Relaxed structures: Au(111) on Ga2O3(010) (β-gallia structure)

The metal film is strained to fit the substrate, and the learned potential PET-MAD placed it. DFT then relaxed the substrate's upper half and the film's two nearest planes, with the rest of the film rigid.

The strained film alone (72 Au atoms), relaxed in r2SCAN+rVV10:
72
Lattice="-1.3679 5.6304 0 -23.0365 -5.6304 0 0 0 28.0791" pbc="T T F"
Au -23.377 -4.184 15.496
Au -18.193 -3.283 15.491
Au -21.097 -2.343 15.516
Au -12.953 -2.318 15.503
Au -15.93 -1.402 15.497
Au -7.827 -1.389 15.506
Au -18.84 -0.454 15.498
Au -10.725 -0.425 15.485
Au -2.581 -0.441 15.501
Au -21.822 0.459 15.496
Au -13.689 0.485 15.487
Au -5.596 0.498 15.501
Au -16.592 1.429 15.502
Au -8.48 1.447 15.497
Au -11.47 2.375 15.503
Au -3.338 2.357 15.522
Au -6.228 3.332 15.489
Au -1.07 4.239 15.496
Au -22.143 -5.372 17.791
Au -19.884 -3.506 17.79
Au -14.683 -2.56 17.792
Au -22.828 -2.55 17.79
Au -17.631 -1.635 17.793
Au -9.517 -1.618 17.797
Au -20.563 -0.681 17.787
Au -12.431 -0.679 17.787
Au -4.302 -0.661 17.783
Au -15.379 0.245 17.793
Au -7.261 0.254 17.798
Au -18.308 1.188 17.792
Au -10.184 1.207 17.787
Au -2.042 1.208 17.794
Au -13.134 2.12 17.805
Au -5.005 2.146 17.793
Au -7.919 3.079 17.794
Au -2.743 4.022 17.796
Au -21.599 -3.738 20.063
Au -16.403 -2.799 20.063
Au -19.343 -1.861 20.063
Au -11.208 -1.861 20.063
Au -22.283 -0.923 20.063
Au -14.148 -0.923 20.063
Au -6.013 -0.923 20.063
Au -17.087 0.016 20.063
Au -8.953 0.016 20.063
Au -0.818 0.016 20.063
Au -20.027 0.954 20.063
Au -11.892 0.954 20.063
Au -3.757 0.954 20.063
Au -14.832 1.892 20.063
Au -6.697 1.892 20.063
Au -9.636 2.831 20.063
Au -1.502 2.831 20.063
Au -4.441 3.769 20.063
Au -23.33 -4.051 22.43
Au -18.135 -3.112 22.43
Au -21.075 -2.174 22.43
Au -12.94 -2.174 22.43
Au -24.014 -1.236 22.43
Au -15.879 -1.235 22.43
Au -7.745 -1.235 22.43
Au -18.819 -0.297 22.43
Au -10.684 -0.297 22.43
Au -2.549 -0.297 22.43
Au -21.759 0.641 22.43
Au -13.624 0.641 22.43
Au -5.489 0.641 22.43
Au -16.563 1.58 22.43
Au -8.429 1.58 22.43
Au -11.368 2.518 22.43
Au -3.233 2.518 22.43
Au -6.173 3.456 22.43

The substrate's slab alone (48 Ga and 72 O atoms), relaxed in r2SCAN+rVV10:
120
Lattice="-1.3679 5.6304 0 -23.0365 -5.6304 0 0 0 28.0791" pbc="T T F"
O -24.006 -1.414 5.524
O -11.804 -1.414 5.524
O -20.525 -0.578 5.501
O -8.323 -0.578 5.501
O -16.081 0.574 5.5
O -3.879 0.575 5.5
O -12.6 1.412 5.524
O -0.398 1.412 5.524
O -19.581 -3.049 5.566
O -15.657 -2.587 5.566
O -8.747 2.581 5.566
O -4.823 3.044 5.566
Ga -18.702 -4.513 5.842
Ga -16.534 -1.121 5.843
Ga -22.324 -0.947 5.85
Ga -10.122 -0.947 5.85
Ga -14.282 0.945 5.849
Ga -2.08 0.945 5.849
Ga -7.867 1.117 5.842
Ga -5.7 4.509 5.843
Ga -22.439 -3.985 7.02
Ga -12.8 -1.646 7.02
Ga -11.604 1.645 7.02
Ga -1.965 3.984 7.02
Ga -15.487 -3.667 7.068
Ga -19.751 -1.966 7.067
O -17.896 -1.298 7.073
O -5.693 -1.298 7.073
O -18.71 1.295 7.074
O -6.508 1.295 7.074
Ga -4.653 1.963 7.068
Ga -8.916 3.665 7.067
O -21.756 -2.232 7.177
O -9.554 -2.232 7.177
O -14.159 -0.401 7.186
O -1.957 -0.401 7.186
O -22.448 0.399 7.186
O -10.246 0.399 7.186
O -14.849 2.23 7.177
O -2.647 2.23 7.177
O -23.347 -4.171 8.649
O -19.561 -3.133 8.649
O -15.678 -2.498 8.649
O -11.892 -1.46 8.649
Ga -16.916 -1.15 8.649
Ga -4.714 -1.149 8.649
Ga -22.253 -0.875 8.649
Ga -10.05 -0.875 8.649
O -20.263 -0.622 8.649
O -8.061 -0.622 8.649
O -16.343 0.622 8.649
O -4.141 0.622 8.649
Ga -14.354 0.874 8.649
Ga -2.152 0.874 8.649
Ga -19.691 1.15 8.649
Ga -7.489 1.15 8.649
O -12.513 1.46 8.649
O -8.727 2.498 8.649
O -4.843 3.133 8.649
O -1.057 4.171 8.649
Ga -22.348 -3.972 10.142
Ga -15.464 -3.692 10.11
Ga -19.775 -1.939 10.109
Ga -12.889 -1.661 10.142
Ga -11.514 1.659 10.142
Ga -4.63 1.939 10.11
Ga -8.941 3.692 10.109
Ga -2.055 3.969 10.142
O -21.763 -2.199 10.19
O -9.561 -2.199 10.19
O -17.939 -1.361 10.161
O -5.736 -1.361 10.161
O -14.079 -0.27 10.19
O -1.877 -0.27 10.19
O -22.528 0.269 10.191
O -10.326 0.269 10.191
O -18.669 1.36 10.161
O -6.466 1.36 10.161
O -14.844 2.198 10.19
O -2.642 2.198 10.19
O -19.576 -3.212 11.593
O -15.664 -2.42 11.594
O -20.268 -0.577 11.609
O -8.066 -0.577 11.609
O -16.339 0.575 11.61
O -4.137 0.575 11.61
O -8.741 2.419 11.593
O -4.829 3.21 11.594
O -23.309 -4.104 11.739
O -11.931 -1.528 11.741
O -12.474 1.526 11.739
O -1.097 4.102 11.741
Ga -17.015 -1.172 11.785
Ga -4.813 -1.172 11.785
Ga -22.278 -0.876 11.776
Ga -10.076 -0.876 11.776
Ga -14.329 0.873 11.775
Ga -2.127 0.873 11.775
Ga -19.592 1.171 11.786
Ga -7.39 1.171 11.786
Ga -15.546 -3.769 12.923
Ga -19.693 -1.863 12.923
Ga -4.712 1.861 12.923
Ga -8.859 3.767 12.923
Ga -21.94 -3.932 12.95
Ga -13.301 -1.701 12.951
Ga -11.105 1.698 12.95
Ga -2.467 3.93 12.951
O -21.495 -2.228 13.281
O -9.293 -2.228 13.281
O -18.015 -1.404 13.276
O -5.813 -1.404 13.276
O -14.177 -0.242 13.257
O -1.974 -0.241 13.257
O -22.43 0.24 13.257
O -10.228 0.24 13.257
O -18.593 1.404 13.276
O -6.391 1.404 13.276
O -15.113 2.227 13.282
O -2.911 2.227 13.282

The strained film alone (72 Au atoms), relaxed in r2SCAN+rVV10:
72
Lattice="-1.3679 5.6304 0 -23.0365 -5.6304 0 0 0 28.0791" pbc="T T F"
Au -20.833 -4.95 15.779
Au -18.578 -3.073 15.779
Au -21.517 -2.135 15.779
Au -13.382 -2.135 15.779
Au -16.322 -1.196 15.779
Au -8.187 -1.196 15.779
Au -19.262 -0.258 15.779
Au -11.127 -0.258 15.779
Au -2.992 -0.258 15.779
Au -14.066 0.68 15.779
Au -5.932 0.68 15.779
Au -17.006 1.619 15.779
Au -8.871 1.619 15.779
Au -0.736 1.619 15.779
Au -11.811 2.557 15.779
Au -3.676 2.557 15.779
Au -6.616 3.496 15.779
Au -1.42 4.434 15.779
Au -22.534 -5.19 18.073
Au -20.278 -3.313 18.073
Au -23.218 -2.375 18.073
Au -15.083 -2.375 18.073
Au -18.023 -1.436 18.073
Au -9.888 -1.436 18.073
Au -20.962 -0.498 18.073
Au -12.828 -0.498 18.073
Au -4.693 -0.498 18.073
Au -15.767 0.44 18.073
Au -7.632 0.441 18.073
Au -18.707 1.379 18.073
Au -10.572 1.379 18.073
Au -2.437 1.379 18.073
Au -13.512 2.317 18.073
Au -5.377 2.317 18.073
Au -8.316 3.256 18.073
Au -3.121 4.194 18.073
Au -19.048 -4.501 20.336
Au -21.988 -3.563 20.336
Au -16.793 -2.625 20.336
Au -19.732 -1.686 20.336
Au -11.598 -1.686 20.336
Au -22.672 -0.748 20.336
Au -14.537 -0.748 20.336
Au -6.402 -0.748 20.336
Au -17.477 0.19 20.336
Au -9.342 0.191 20.336
Au -1.207 0.19 20.336
Au -12.281 1.129 20.336
Au -4.147 1.129 20.336
Au -15.221 2.067 20.336
Au -7.086 2.067 20.336
Au -10.026 3.006 20.336
Au -1.891 3.006 20.336
Au -4.831 3.944 20.336
Au -20.78 -4.814 22.703
Au -18.524 -2.937 22.703
Au -21.464 -1.999 22.703
Au -13.329 -1.999 22.703
Au -16.269 -1.061 22.703
Au -8.134 -1.061 22.703
Au -19.208 -0.122 22.703
Au -11.074 -0.122 22.703
Au -2.939 -0.122 22.703
Au -14.013 0.816 22.703
Au -5.878 0.816 22.703
Au -16.953 1.754 22.703
Au -8.818 1.754 22.703
Au -0.683 1.755 22.703
Au -11.758 2.693 22.703
Au -3.623 2.693 22.703
Au -6.562 3.631 22.703
Au -1.367 4.57 22.703
